Relaxed structures from a DFT study of an adlayer of SiH3 on Si-terminated NbSi2(10-12)

They can include metastable forms and reference structures, such as a clean host or a free molecule. Learned potentials proposed many of the starting structures, and made any amorphous part.

A slab (H42Nb27Si74), relaxed in rev-vdW-DF2 with the first 45 atoms held:
143
Lattice="14.3393 0 0 -4.658 10.7008 0 0 0 25" pbc="T T F"
Si 10.837 1.617 6
Si 6.56 2.243 6.037
Si -0.275 5.184 6
Si 9.787 5.81 6.037
Si 2.952 8.751 6
Si -1.325 9.377 6.037
Si 13.782 0.504 6.487
Si 2.67 4.071 6.487
Si 5.897 7.638 6.487
Nb 8.364 0.541 6.881
Si 4.105 1.081 6.863
Nb 11.592 4.108 6.881
Si 7.332 4.648 6.863
Nb 0.479 7.674 6.881
Si 10.559 8.215 6.863
Nb 0.284 2.986 7.313
Nb 3.511 6.553 7.313
Nb 6.738 10.12 7.313
Nb 1.702 0.082 7.744
Nb 4.929 3.648 7.744
Nb 8.156 7.215 7.744
Si 9.119 3.031 7.763
Si -1.993 6.598 7.763
Si 1.234 10.165 7.763
Si 12.238 1.901 8.138
Si 1.126 5.468 8.138
Si 4.353 9.035 8.138
Si 6.803 2.023 8.588
Si 2.526 2.649 8.626
Si 10.03 5.59 8.588
Si 5.753 6.216 8.626
Si -1.082 9.157 8.588
Si 8.981 9.783 8.626
Si 9.748 0.911 9.076
Si -1.364 4.478 9.076
Si 1.863 8.045 9.076
Nb 4.331 0.947 9.47
Si 0.071 1.487 9.451
Nb 7.558 4.514 9.47
Si 3.298 5.054 9.451
Nb 10.785 8.081 9.47
Si 6.525 8.621 9.451
Nb 10.589 3.393 9.901
Nb -0.523 6.96 9.901
Nb 2.704 10.526 9.901
Nb 11.995 0.471 10.287
Nb 0.896 4.072 10.301
Si 8.312 6.998 10.327
Nb 4.124 7.627 10.275
Si 5.063 3.447 10.355
Si -2.807 10.575 10.352
Si 8.222 2.311 10.696
Si 11.465 5.86 10.687
Si 0.345 9.426 10.71
Si 12.86 3.056 11.177
Si 1.737 6.631 11.199
Si 4.963 10.171 11.163
Si 2.746 2.428 11.32
Si 5.962 5.992 11.271
Si 9.199 9.567 11.284
Si 5.74 1.31 11.623
Si 8.957 4.851 11.629
Si -2.138 8.431 11.632
Nb 6.78 8.511 12.005
Nb 0.272 1.376 12.114
Nb 3.508 4.97 12.079
Si 10.435 1.89 12.204
Si -0.711 5.455 12.201
Si 2.527 9.046 12.21
Nb 9.844 7.295 12.425
Nb 3.412 0.144 12.468
Nb 6.596 3.737 12.469
Nb 8.008 0.91 12.819
Si 1.114 3.839 12.842
Nb 11.2 4.431 12.807
Si 4.429 7.626 12.805
Si 12.169 0.142 12.914
Nb 0.106 8 12.865
Si 7.483 6.238 13.319
Si -3.712 9.826 13.402
Si 4.176 2.743 13.475
Si 12.576 2.346 13.698
Si -2.192 6.83 13.712
Si 1.117 10.385 13.743
Si 8.936 3.279 13.834
Si 5.078 9.825 13.792
Si 1.492 5.86 13.986
H 3.437 0.305 14.323
H 6.479 3.95 14.317
H 9.635 7.517 14.254
Si 6.513 2.145 14.43
Si 9.71 5.723 14.409
H 5.622 6.204 14.402
Si 4.112 5.853 14.522
Si -1.42 9.287 14.462
H 8.012 1.063 14.656
Si 0.698 1.886 14.685
H 11.172 4.603 14.651
H 0.012 8.225 14.717
H 2.142 1.622 14.981
H 3.627 7.051 15.309
H 6.356 8.142 15.333
H 0.389 3.155 15.437
H 0 0.895 15.57
H 4.294 4.794 15.571
Si 7.035 6.851 15.617
H -0.744 5.362 15.743
Si 10.124 9.49 15.769
H 10.609 1.893 15.875
H 6.484 2.228 15.905
H 9.698 5.872 15.876
H 2.593 8.877 15.889
H -1.549 9.441 15.931
H 8.64 9.624 15.884
Si 12.087 2.119 16.006
Si 3.869 2.64 15.955
Si -1.815 6.371 16.018
H 10.487 8.073 16.103
Si 1.529 9.916 16.054
Si 5.227 9.728 16.204
H 3.863 1.178 16.305
Si 8.747 3.419 16.3
H 2.618 3.276 16.447
H 8.286 7.23 16.35
Si 1.571 5.701 16.457
H 6.229 6.01 16.548
H 7.584 4.301 16.624
H 9.078 0.192 16.671
H 12.337 3.415 16.692
H 6.625 9.932 16.677
H 6.737 0.36 16.835
H 4.969 3.237 16.784
H -1.243 7.51 16.788
H 0.418 9.326 16.85
H -3.52 10.29 16.826
H 12.619 1.019 16.855
H 9.951 4.038 16.924
H 11.512 5.704 16.882
H 0.993 7.007 16.877
H 4.666 8.508 16.855
H 8.522 2.103 16.962
H 0.787 4.589 17.068
H 2.935 5.637 17.057

A slab (H42Nb27Si74), relaxed in rev-vdW-DF2 with the first 45 atoms held:
143
Lattice="14.3393 0 0 -4.658 10.7008 0 0 0 25" pbc="T T F"
Si 10.837 1.617 6
Si 6.56 2.243 6.037
Si -0.275 5.184 6
Si 9.787 5.81 6.037
Si 2.952 8.751 6
Si -1.325 9.377 6.037
Si 13.782 0.504 6.487
Si 2.67 4.071 6.487
Si 5.897 7.638 6.487
Nb 8.364 0.541 6.881
Si 4.105 1.081 6.863
Nb 11.592 4.108 6.881
Si 7.332 4.648 6.863
Nb 0.479 7.674 6.881
Si 10.559 8.215 6.863
Nb 0.284 2.986 7.313
Nb 3.511 6.553 7.313
Nb 6.738 10.12 7.313
Nb 1.702 0.082 7.744
Nb 4.929 3.648 7.744
Nb 8.156 7.215 7.744
Si 9.119 3.031 7.763
Si -1.993 6.598 7.763
Si 1.234 10.165 7.763
Si 12.238 1.901 8.138
Si 1.126 5.468 8.138
Si 4.353 9.035 8.138
Si 6.803 2.023 8.588
Si 2.526 2.649 8.626
Si 10.03 5.59 8.588
Si 5.753 6.216 8.626
Si -1.082 9.157 8.588
Si 8.981 9.783 8.626
Si 9.748 0.911 9.076
Si -1.364 4.478 9.076
Si 1.863 8.045 9.076
Nb 4.331 0.947 9.47
Si 0.071 1.487 9.451
Nb 7.558 4.514 9.47
Si 3.298 5.054 9.451
Nb 10.785 8.081 9.47
Si 6.525 8.621 9.451
Nb 10.589 3.393 9.901
Nb -0.523 6.96 9.901
Nb 2.704 10.526 9.901
Si 5.086 3.427 10.31
Nb 0.892 4.063 10.341
Si 8.291 7.005 10.314
Nb 4.11 7.617 10.317
Si -2.813 10.566 10.321
Nb 12.006 0.505 10.381
Si 8.228 2.272 10.724
Si 11.448 5.847 10.685
Si 0.324 9.398 10.749
Si 2.779 2.436 11.098
Si 6.01 6.014 11.127
Si 9.239 9.575 11.113
Si 12.832 3.073 11.189
Si 1.699 6.652 11.249
Si 4.95 10.239 11.236
Si 5.746 1.303 11.748
Si 8.932 4.915 11.712
Si -2.134 8.417 11.761
Nb 3.477 4.938 12.028
Nb 0.31 1.369 12.115
Nb 6.737 8.52 12.053
Si 2.504 9.036 12.115
Si 10.359 1.91 12.168
Si -0.733 5.467 12.214
Nb 3.308 0.212 12.405
Nb 6.565 3.793 12.376
Nb 9.738 7.365 12.396
Nb 11.198 4.426 12.814
Nb 7.983 0.826 12.882
Si 1.073 3.808 12.94
Si 4.452 7.317 12.872
Si 12.389 0.44 13.008
Nb 0.151 7.986 12.994
Si 4.241 2.708 13.201
Si 7.352 6.253 13.423
Si -3.648 9.759 13.357
Si 8.937 3.289 13.633
Si -2.428 6.717 13.61
H 6.365 9.022 13.846
Si 0.895 10.459 13.777
Si -1.155 3.107 13.865
Si 8.395 8.891 13.939
Si 4.681 9.436 13.919
H 0.386 1.212 13.978
Si 2.033 1.756 13.99
Si 5.07 5.12 13.974
Si 1.771 5.878 13.968
H 3.056 0.302 14.239
H 6.202 3.741 14.192
H 9.408 7.446 14.227
H 4.245 2.643 14.715
H 7.692 0.838 14.818
H 3.064 7.222 14.803
H -0.446 8.426 14.81
Si 1.864 8.182 14.995
Si 11.536 0.96 15.139
H 2.713 9.416 15.197
H 10.915 2.29 15.311
H 10.408 0.027 15.393
H 4.839 5.082 15.436
H 8.106 8.977 15.397
H 1.956 1.892 15.467
Si 8.161 2.205 15.487
Si 10.812 4.851 15.465
Si -1.269 7.228 15.486
H 9.897 6.006 15.717
H -0.303 6.17 15.829
Si -3.661 9.731 15.796
Si 7.366 6.22 15.874
H 6.855 2.716 15.979
Si 5.245 0.256 16.113
H 12.521 0.64 16.213
Si -0.697 3.029 16.254
H 7.612 4.814 16.302
Si 2.226 5.225 16.3
H 12.014 5.31 16.285
H 10.314 8.363 16.268
Si 4.847 9.014 16.302
H -4.653 10.69 16.343
H 4.451 1.499 16.362
H 2.401 3.743 16.367
H 10.262 3.797 16.393
H 6.031 6.602 16.407
H 1.372 7.858 16.374
H -2.336 10.117 16.357
H -0.113 4.365 16.51
H 8.348 7.122 16.535
H 8.968 1.694 16.63
H 0.284 2.014 16.724
H 3.52 5.832 16.726
H 4.128 7.779 16.735
H -1.702 7.969 16.695
H -0.185 9.821 16.7
H 6.251 8.957 16.813
H 6.519 0.347 16.89
H 4.172 10.169 16.965
H 12.428 2.92 17.11
H 1.247 5.66 17.336

A slab (H45Nb27Si75), relaxed in rev-vdW-DF2 with the first 45 atoms held:
147
Lattice="14.3393 0 0 -4.658 10.7008 0 0 0 25" pbc="T T F"
Si 10.837 1.617 6
Si 6.56 2.243 6.037
Si -0.275 5.184 6
Si 9.787 5.81 6.037
Si 2.952 8.751 6
Si -1.325 9.377 6.037
Si 13.782 0.504 6.487
Si 2.67 4.071 6.487
Si 5.897 7.638 6.487
Nb 8.364 0.541 6.881
Si 4.105 1.081 6.863
Nb 11.592 4.108 6.881
Si 7.332 4.648 6.863
Nb 0.479 7.674 6.881
Si 10.559 8.215 6.863
Nb 0.284 2.986 7.313
Nb 3.511 6.553 7.313
Nb 6.738 10.12 7.313
Nb 1.702 0.082 7.744
Nb 4.929 3.648 7.744
Nb 8.156 7.215 7.744
Si 9.119 3.031 7.763
Si -1.993 6.598 7.763
Si 1.234 10.165 7.763
Si 12.238 1.901 8.138
Si 1.126 5.468 8.138
Si 4.353 9.035 8.138
Si 6.803 2.023 8.588
Si 2.526 2.649 8.626
Si 10.03 5.59 8.588
Si 5.753 6.216 8.626
Si -1.082 9.157 8.588
Si 8.981 9.783 8.626
Si 9.748 0.911 9.076
Si -1.364 4.478 9.076
Si 1.863 8.045 9.076
Nb 4.331 0.947 9.47
Si 0.071 1.487 9.451
Nb 7.558 4.514 9.47
Si 3.298 5.054 9.451
Nb 10.785 8.081 9.47
Si 6.525 8.621 9.451
Nb 10.589 3.393 9.901
Nb -0.523 6.96 9.901
Nb 2.704 10.526 9.901
Nb 12.001 0.488 10.315
Nb 0.889 4.059 10.311
Si 8.307 6.992 10.336
Nb 4.128 7.621 10.309
Si 5.07 3.436 10.382
Si -2.792 10.576 10.368
Si 8.24 2.292 10.675
Si 11.455 5.864 10.674
Si 0.368 9.416 10.705
Si 12.84 3.006 11.148
Si 6.001 6.006 11.199
Si 1.731 6.615 11.186
Si 9.222 9.55 11.234
Si 4.976 10.178 11.154
Si 2.777 2.453 11.28
Si 5.71 1.283 11.595
Si 8.963 4.855 11.595
Si -2.117 8.451 11.64
Nb 0.281 1.32 12.085
Si 10.362 1.926 12.142
Nb 3.465 4.943 12.066
Si -0.761 5.47 12.118
Nb 6.819 8.527 12.073
Si 2.532 8.997 12.193
Nb 9.881 7.285 12.428
Nb 6.581 3.811 12.568
Nb 3.34 0.237 12.658
Nb 7.945 0.888 12.803
Nb 11.205 4.426 12.803
Nb 0.135 7.956 12.846
Si 0.923 3.846 12.882
Si 4.533 7.725 12.879
Si 12.113 0.401 12.969
Si 7.33 6.276 13.53
Si -3.78 9.684 13.513
Si 4.23 2.891 13.57
H 5.958 5.097 13.71
Si -2.177 6.782 13.733
Si 12.949 2.673 13.815
Si 8.969 3.225 13.765
Si 5.241 10.129 13.778
Si 1.166 10.244 13.888
H 4.611 0.737 13.988
Si 1.404 5.827 14.059
H 10.106 7.309 14.247
Si 1.462 1.548 14.277
H 2.882 0.738 14.424
H 6.788 3.723 14.418
Si 9.57 5.615 14.357
Si -1.459 9.069 14.418
Si 6.516 2.063 14.452
Si 3.762 6.245 14.462
Si 7.718 8.804 14.521
H 8.064 0.878 14.625
H 11.175 4.536 14.638
H 1.904 2.922 14.724
H 0.088 8.084 14.685
H 8.028 10.289 14.824
H 4.597 5.385 15.337
H 3.212 7.336 15.339
H 8.795 8.106 15.281
H 6.64 8.505 15.537
H 0.957 1.019 15.584
H -0.782 5.253 15.836
H 9.629 5.822 15.823
H 10.505 1.785 15.919
H 6.471 2.131 15.928
H -1.374 9.366 15.863
Si 3.992 2.815 16.02
Si -1.837 6.295 16.041
Si 9.437 2.825 16.068
Si 7.056 6.171 16.059
Si -3.926 9.53 16.078
Si 13.158 2.462 16.202
Si 1.469 9.874 16.245
Si 5.227 9.898 16.185
H 7.147 4.685 16.255
H 10.605 8.062 16.345
H 2.555 8.856 16.267
H 4.041 1.365 16.409
Si 1.557 5.677 16.506
H 8.782 0.106 16.609
H 12.769 1.086 16.615
H 2.705 3.327 16.566
H 5.737 6.611 16.592
H 4.834 8.527 16.625
H 0.193 2.719 16.715
H 9.128 9.966 16.69
H 5.073 3.549 16.75
H 10.03 3.999 16.764
H -1.234 7.414 16.819
H 8.348 2.299 16.936
H 12.249 3.429 16.87
H 11.424 5.689 16.866
H 8.082 6.793 16.947
H 1.025 7.005 16.915
H -2.873 10.223 16.889
H 6.447 10.331 16.932
H 6.562 0.368 17.023
H 2.972 5.629 16.987
H 0.293 9.301 16.958
H 0.824 4.604 17.23

A slab (H45Nb27Si75), relaxed in rev-vdW-DF2 with the first 45 atoms held:
147
Lattice="14.3393 0 0 -4.658 10.7008 0 0 0 25" pbc="T T F"
Si 10.837 1.617 6
Si 6.56 2.243 6.037
Si -0.275 5.184 6
Si 9.787 5.81 6.037
Si 2.952 8.751 6
Si -1.325 9.377 6.037
Si 13.782 0.504 6.487
Si 2.67 4.071 6.487
Si 5.897 7.638 6.487
Nb 8.364 0.541 6.881
Si 4.105 1.081 6.863
Nb 11.592 4.108 6.881
Si 7.332 4.648 6.863
Nb 0.479 7.674 6.881
Si 10.559 8.215 6.863
Nb 0.284 2.986 7.313
Nb 3.511 6.553 7.313
Nb 6.738 10.12 7.313
Nb 1.702 0.082 7.744
Nb 4.929 3.648 7.744
Nb 8.156 7.215 7.744
Si 9.119 3.031 7.763
Si -1.993 6.598 7.763
Si 1.234 10.165 7.763
Si 12.238 1.901 8.138
Si 1.126 5.468 8.138
Si 4.353 9.035 8.138
Si 6.803 2.023 8.588
Si 2.526 2.649 8.626
Si 10.03 5.59 8.588
Si 5.753 6.216 8.626
Si -1.082 9.157 8.588
Si 8.981 9.783 8.626
Si 9.748 0.911 9.076
Si -1.364 4.478 9.076
Si 1.863 8.045 9.076
Nb 4.331 0.947 9.47
Si 0.071 1.487 9.451
Nb 7.558 4.514 9.47
Si 3.298 5.054 9.451
Nb 10.785 8.081 9.47
Si 6.525 8.621 9.451
Nb 10.589 3.393 9.901
Nb -0.523 6.96 9.901
Nb 2.704 10.526 9.901
Nb 12.016 0.494 10.335
Nb 0.887 4.066 10.313
Si 8.291 7 10.324
Nb 4.116 7.631 10.298
Si 5.076 3.428 10.353
Si -2.81 10.572 10.364
Si 8.228 2.278 10.725
Si 11.462 5.86 10.68
Si 0.367 9.42 10.696
Si 2.794 2.441 11.204
Si 12.848 3.017 11.16
Si 1.739 6.616 11.198
Si 9.191 9.516 11.236
Si 4.965 10.179 11.227
Si 5.96 5.974 11.271
Si 5.744 1.28 11.641
Si 8.961 4.837 11.603
Si -2.136 8.442 11.603
Nb 6.749 8.501 12.03
Nb 0.289 1.344 12.14
Si 10.436 1.928 12.071
Nb 3.488 4.908 12.148
Si -0.745 5.528 12.155
Si 2.541 9.011 12.235
Nb 6.642 3.703 12.43
Nb 9.812 7.262 12.438
Nb 3.352 0.214 12.575
Nb 11.214 4.457 12.812
Si 4.322 7.294 12.809
Nb 0.088 8.024 12.837
Si 12.329 0.23 12.91
Nb 8.062 0.86 12.93
Si 1.009 3.936 12.925
Si 7.444 6.239 13.304
Si -3.811 9.671 13.418
Si 4.218 2.692 13.549
Si -2.232 6.87 13.748
Si -1.123 3.098 13.79
Si 8.915 3.311 13.796
Si 1.064 10.395 13.778
Si 1.579 6.121 13.881
Si 4.785 9.265 13.916
H 0.221 1.379 14.001
Si 1.917 1.567 14.221
H 9.582 7.503 14.248
H 9.558 0.595 14.284
H 6.702 3.831 14.288
H 3.67 0.119 14.389
Si 9.637 5.668 14.418
Si 6.444 2.112 14.456
H 1.826 3.095 14.503
Si -1.568 9.14 14.462
H 7.788 0.975 14.734
Si 11.071 0.959 14.712
H 11.182 4.591 14.652
Si 4.068 5.31 14.656
H -0.04 8.259 14.696
H 10.895 2.386 15.126
H 5.463 4.957 15.079
H 3.924 6.682 15.254
H 1.764 1 15.589
H 3.225 4.499 15.64
Si 7.006 6.576 15.613
H 5.704 7.281 15.676
Si 9.839 9.493 15.721
H 8.353 9.592 15.72
H -0.722 5.335 15.81
H 11.262 0.139 15.935
H 6.569 2.318 15.923
H 9.611 5.835 15.893
H 2.387 8.765 15.948
H -1.665 9.397 15.926
Si -1.839 6.308 16.035
Si -0.894 2.613 16.135
Si 3.996 2.573 16.147
H 8.036 7.521 16.115
Si 1.436 9.911 16.081
H 10.267 8.139 16.192
Si 8.987 3.14 16.274
H 4.307 1.116 16.373
H 13.086 1.178 16.355
Si 1.664 6.015 16.365
Si 4.921 9.153 16.372
H 6.946 5.424 16.551
H 9.022 1.706 16.683
H 0.495 2.773 16.651
H 10.269 3.768 16.716
H -3.976 10.448 16.741
H 6.761 0.313 16.832
H 2.659 2.789 16.78
H 11.449 5.592 16.804
H 0.709 7.087 16.755
H 4.32 10.452 16.794
H 4.992 3.367 16.928
H 1.154 4.714 16.883
H -1.385 7.446 16.882
H 6.301 9.123 16.943
H 0.276 9.442 16.887
H 12.504 3.416 16.962
H 7.897 3.802 17.043
H 4.138 8.06 17.015
H 2.912 6.316 17.122

A slab (H45Nb27Si75), relaxed in rev-vdW-DF2 with the first 45 atoms held:
147
Lattice="14.3393 0 0 -4.658 10.7008 0 0 0 25" pbc="T T F"
Si 10.837 1.617 6
Si 6.56 2.243 6.037
Si -0.275 5.184 6
Si 9.787 5.81 6.037
Si 2.952 8.751 6
Si -1.325 9.377 6.037
Si 13.782 0.504 6.487
Si 2.67 4.071 6.487
Si 5.897 7.638 6.487
Nb 8.364 0.541 6.881
Si 4.105 1.081 6.863
Nb 11.592 4.108 6.881
Si 7.332 4.648 6.863
Nb 0.479 7.674 6.881
Si 10.559 8.215 6.863
Nb 0.284 2.986 7.313
Nb 3.511 6.553 7.313
Nb 6.738 10.12 7.313
Nb 1.702 0.082 7.744
Nb 4.929 3.648 7.744
Nb 8.156 7.215 7.744
Si 9.119 3.031 7.763
Si -1.993 6.598 7.763
Si 1.234 10.165 7.763
Si 12.238 1.901 8.138
Si 1.126 5.468 8.138
Si 4.353 9.035 8.138
Si 6.803 2.023 8.588
Si 2.526 2.649 8.626
Si 10.03 5.59 8.588
Si 5.753 6.216 8.626
Si -1.082 9.157 8.588
Si 8.981 9.783 8.626
Si 9.748 0.911 9.076
Si -1.364 4.478 9.076
Si 1.863 8.045 9.076
Nb 4.331 0.947 9.47
Si 0.071 1.487 9.451
Nb 7.558 4.514 9.47
Si 3.298 5.054 9.451
Nb 10.785 8.081 9.47
Si 6.525 8.621 9.451
Nb 10.589 3.393 9.901
Nb -0.523 6.96 9.901
Nb 2.704 10.526 9.901
Nb 12.019 0.469 10.331
Nb 0.888 4.049 10.316
Si 8.304 6.988 10.335
Nb 4.114 7.621 10.343
Si 5.08 3.445 10.376
Si -2.814 10.555 10.369
Si 8.173 2.309 10.721
Si 11.458 5.817 10.719
Si 0.342 9.427 10.698
Si 2.792 2.423 11.201
Si 12.858 3.025 11.19
Si 6.016 6.017 11.245
Si 1.713 6.593 11.187
Si 9.215 9.516 11.216
Si 4.949 10.122 11.174
Si 8.934 4.847 11.632
Si -2.137 8.425 11.618
Si 5.774 1.313 11.654
Si 10.348 1.799 11.795
Nb 6.753 8.517 12.035
Nb 3.478 4.889 12.084
Si 2.455 9.07 12.082
Nb 0.273 1.284 12.165
Si -0.752 5.558 12.159
Nb 9.846 7.285 12.423
Nb 3.368 0.205 12.584
Nb 6.56 3.798 12.591
Si 12.25 0.263 12.943
Nb 8.109 0.82 12.93
Si 0.849 3.87 12.896
Nb 11.195 4.295 12.937
Nb 0.118 8.029 12.853
Si 4.319 7.535 12.975
Si 7.576 6.373 13.447
H 2.157 4.754 13.51
Si -3.802 9.621 13.516
Si 4.225 2.586 13.597
Si -2.233 6.864 13.815
Si 1.05 10.446 13.787
Si -1.196 2.754 13.892
Si 2.216 6.839 13.903
H 9.353 8.299 13.875
Si 5.428 9.833 13.937
H 3.746 9.955 13.915
H 0.272 1.272 14.03
H -1.686 4.354 14.046
Si 10.572 1.871 14.114
Si 8.695 3.645 14.112
Si 1.917 1.555 14.234
Si 4.789 5.167 14.178
H 3.712 0.063 14.387
H 6.25 4.402 14.354
H 5.207 6.665 14.414
Si 6.504 2.028 14.474
Si 9.742 5.784 14.5
Si -1.589 9.115 14.492
H 1.769 3.042 14.561
H 7.967 1.129 14.745
H 11.031 4.609 14.735
H -0.008 8.231 14.702
H 1.808 0.954 15.596
H 10.712 1.679 15.599
H 4.355 4.881 15.573
H -0.383 5.272 15.749
H 6.317 8.094 15.669
Si 7.053 6.81 15.76
H 2.646 8.881 15.837
Si 9.887 9.514 15.835
H 8.395 9.566 15.811
H 6.602 2.364 15.921
H 9.931 6.09 15.935
Si -1.509 6.234 16.009
H -1.561 9.411 15.957
Si 4.049 2.514 16.143
Si 1.551 9.888 16.05
Si -0.984 2.474 16.248
Si 2.343 6.28 16.235
H 10.321 8.143 16.237
H 2.054 4.826 16.395
Si 5.343 9.877 16.352
H 4.247 1.061 16.468
Si 8.779 3.448 16.525
H 6.193 5.829 16.485
H 13.053 1.061 16.599
H 8.229 7.075 16.637
H 9.158 0.361 16.667
H 2.713 2.906 16.674
H 6.804 0.313 16.829
H 0.379 2.824 16.753
H -0.968 7.393 16.774
H 5.048 3.294 16.935
H 12.344 3.338 16.913
H 10.153 3.888 16.92
H 11.83 5.555 16.88
H 3.654 6.598 16.881
H 0.48 9.267 16.875
H -3.955 10.436 16.898
H 1.286 7.026 16.968
H 4.667 8.704 16.978
H 6.681 10.075 16.979
H 8.548 2.11 17.138
H 7.791 4.393 17.123

A slab (H45Nb27Si75), relaxed in rev-vdW-DF2 with the first 45 atoms held:
147
Lattice="14.3393 0 0 -4.658 10.7008 0 0 0 25" pbc="T T F"
Si 10.837 1.617 6
Si 6.56 2.243 6.037
Si -0.275 5.184 6
Si 9.787 5.81 6.037
Si 2.952 8.751 6
Si -1.325 9.377 6.037
Si 13.782 0.504 6.487
Si 2.67 4.071 6.487
Si 5.897 7.638 6.487
Nb 8.364 0.541 6.881
Si 4.105 1.081 6.863
Nb 11.592 4.108 6.881
Si 7.332 4.648 6.863
Nb 0.479 7.674 6.881
Si 10.559 8.215 6.863
Nb 0.284 2.986 7.313
Nb 3.511 6.553 7.313
Nb 6.738 10.12 7.313
Nb 1.702 0.082 7.744
Nb 4.929 3.648 7.744
Nb 8.156 7.215 7.744
Si 9.119 3.031 7.763
Si -1.993 6.598 7.763
Si 1.234 10.165 7.763
Si 12.238 1.901 8.138
Si 1.126 5.468 8.138
Si 4.353 9.035 8.138
Si 6.803 2.023 8.588
Si 2.526 2.649 8.626
Si 10.03 5.59 8.588
Si 5.753 6.216 8.626
Si -1.082 9.157 8.588
Si 8.981 9.783 8.626
Si 9.748 0.911 9.076
Si -1.364 4.478 9.076
Si 1.863 8.045 9.076
Nb 4.331 0.947 9.47
Si 0.071 1.487 9.451
Nb 7.558 4.514 9.47
Si 3.298 5.054 9.451
Nb 10.785 8.081 9.47
Si 6.525 8.621 9.451
Nb 10.589 3.393 9.901
Nb -0.523 6.96 9.901
Nb 2.704 10.526 9.901
Si 5.066 3.425 10.341
Nb 0.888 4.054 10.311
Si 8.29 7.001 10.33
Nb 4.111 7.63 10.313
Si -2.783 10.583 10.343
Nb 12.017 0.49 10.355
Si 8.224 2.282 10.733
Si 11.446 5.844 10.686
Si 0.346 9.433 10.678
Si 9.288 9.589 11.123
Si 12.847 3.036 11.175
Si 1.736 6.574 11.166
Si 4.952 10.19 11.199
Si 2.769 2.413 11.283
Si 5.942 5.953 11.279
Si 5.759 1.27 11.627
Si -2.14 8.439 11.576
Si 8.913 4.904 11.788
Si 10.414 1.934 12.043
Nb 0.34 1.392 12.092
Nb 6.705 8.494 12.077
Si 2.476 8.994 12.103
Nb 3.503 4.901 12.168
Si -0.757 5.506 12.172
Nb 6.62 3.67 12.43
Nb 9.784 7.369 12.4
Nb 3.439 0.133 12.485
Nb 11.214 4.461 12.807
Si 4.249 7.279 12.84
Nb 0.078 8.002 12.79
Si 12.456 0.35 12.949
Si 1.043 3.955 12.931
Nb 8.112 0.802 12.96
Si 7.383 6.227 13.321
Si 4.187 2.643 13.52
Si -3.774 9.835 13.523
Si -2.333 6.858 13.682
Si 1.081 10.343 13.747
Si -1.106 3.119 13.756
Si 8.997 3.241 13.788
Si 1.655 6.178 13.818
H 6.191 9.102 13.842
Si 8.361 8.748 13.992
Si 4.538 9.205 14.08
H 9.634 0.511 14.238
H 9.403 7.298 14.217
H 3.748 0.056 14.31
H 6.884 3.738 14.266
Si 6.441 2.047 14.4
Si -1.56 9.086 14.422
Si 1.265 1.672 14.526
H -0.008 8.186 14.632
Si 11.108 0.922 14.733
Si 4.231 5.22 14.696
H 7.828 1.001 14.764
H 1.618 3.148 14.812
H 10.953 2.371 15.011
H 2.437 0.985 15.147
H 5.541 4.676 15.163
H 4.341 6.61 15.274
H 7.915 8.627 15.41
H 0.298 1.352 15.636
H 3.272 4.563 15.671
Si 7.456 6.101 15.724
H 11.231 0.072 15.948
H 6.4 2.211 15.868
Si -2.117 6.186 15.94
H 2.427 8.733 15.926
H -1.514 9.282 15.893
H -0.968 5.231 15.972
Si 3.933 2.443 16.097
H 7.349 4.67 16.099
Si -4.099 9.743 16.071
Si 1.462 9.878 16.054
Si 13.099 2.829 16.172
Si 1.61 6.079 16.245
H 4.244 0.985 16.302
Si 8.965 3.057 16.329
H 8.746 6.592 16.297
H 10.297 8.261 16.288
H 12.774 1.383 16.415
H 10.967 5.559 16.426
H 6.343 6.796 16.418
Si 4.898 9.043 16.482
H 9.615 1.742 16.632
H 0.517 7.032 16.595
H 8.926 10.22 16.594
H 2.612 2.703 16.748
H 11.884 3.527 16.678
H 1.232 4.722 16.731
H 6.819 0.283 16.77
H 6.346 8.958 16.83
H 4.934 3.193 16.922
H 9.793 4.143 16.915
H -1.78 7.31 16.861
H 0.342 9.4 16.91
H -3.043 10.373 16.918
H -0.082 3.188 17.041
H 2.807 6.514 17.013
H 4.382 10.322 17.046
H 7.713 2.999 17.138
H 4.205 7.9 17.134
